Relaxed crystal structures

Ti3Cd2 (I4/mmm), relaxed in r2SCAN:
{"group": "I4/mmm", "cell": {"a": 2.894, "c": 22.054}, "sites": [["Ti", "2a", 0, 0, 0], ["Ti", "4e", 0, 0, 0.4086], ["Cd", "4e", 0, 0, 0.1955]]}

Zr3Cd2 (I4/mmm), relaxed in r2SCAN:
{"group": "I4/mmm", "cell": {"a": 3.143, "c": 22.295}, "sites": [["Zr", "2a", 0, 0, 0], ["Cd", "4e", 0, 0, 0.4022], ["Zr", "4e", 0, 0, 0.1997]]}

Zr3Cd2 (I4/mmm), relaxed in PBEsol:
{"group": "I4/mmm", "cell": {"a": 3.053, "c": 22.577}, "sites": [["Zr", "2a", 0, 0, 0], ["Cd", "4e", 0, 0, 0.4022], ["Zr", "4e", 0, 0, 0.1997]]}

Ti2MoPdCd (I4mm), relaxed in r2SCAN:
{"group": "I4mm", "cell": {"a": 3.229, "c": 15.819}, "sites": [["Mo", "2a", 0, 0, 0], ["Ti", "2a", 0, 0, 0.5996], ["Pd", "2a", 0, 0, 0.1903], ["Cd", "2a", 0, 0, 0.7978], ["Ti", "2a", 0, 0, 0.414]]}

Ti2TaAgCd (I4mm), relaxed in r2SCAN:
{"group": "I4mm", "cell": {"a": 3.319, "c": 16.172}, "sites": [["Ta", "2a", 0, 0, 0], ["Ti", "2a", 0, 0, 0.5971], ["Ag", "2a", 0, 0, 0.197], ["Cd", "2a", 0, 0, 0.799], ["Ti", "2a", 0, 0, 0.4066]]}

Hf2TaAgCd (I4mm), relaxed in r2SCAN:
{"group": "I4mm", "cell": {"a": 3.447, "c": 16.602}, "sites": [["Ta", "2a", 0, 0, 0], ["Hf", "2a", 0, 0, 0.5996], ["Ag", "2a", 0, 0, 0.2015], ["Cd", "2a", 0, 0, 0.7942], ["Hf", "2a", 0, 0, 0.4033]]}

Ti2TaCuCd (I4mm), relaxed in r2SCAN:
{"group": "I4mm", "cell": {"a": 3.252, "c": 15.806}, "sites": [["Ta", "2a", 0, 0, 0], ["Ti", "2a", 0, 0, 0.6026], ["Cu", "2a", 0, 0, 0.1921], ["Cd", "2a", 0, 0, 0.7885], ["Ti", "2a", 0, 0, 0.4014]]}

Ti2TaAgCd (Fmm2), relaxed in r2SCAN:
{"group": "Fmm2", "cell": {"a": 3.611, "b": 4.404, "c": 22.595}, "sites": [["Ta", "4a", 0, 0, 0], ["Ti", "4a", 0, 0, 0.5968], ["Ag", "4a", 0, 0, 0.1951], ["Cd", "4a", 0, 0, 0.7978], ["Ti", "4a", 0, 0, 0.4028]]}

HgCdPb3 (I4mm), relaxed in r2SCAN:
{"group": "I4mm", "cell": {"a": 3.581, "c": 21.817}, "sites": [["Pb", "2a", 0, 0, 0], ["Pb", "2a", 0, 0, 0.6098], ["Hg", "2a", 0, 0, 0.2109], ["Cd", "2a", 0, 0, 0.7896], ["Pb", "2a", 0, 0, 0.3889]]}

Cd2Pb3 (I4/mmm), relaxed in r2SCAN:
{"group": "I4/mmm", "cell": {"a": 3.399, "c": 23.819}, "sites": [["Pb", "2a", 0, 0, 0], ["Pb", "4e", 0, 0, 0.3876], ["Cd", "4e", 0, 0, 0.2102]]}
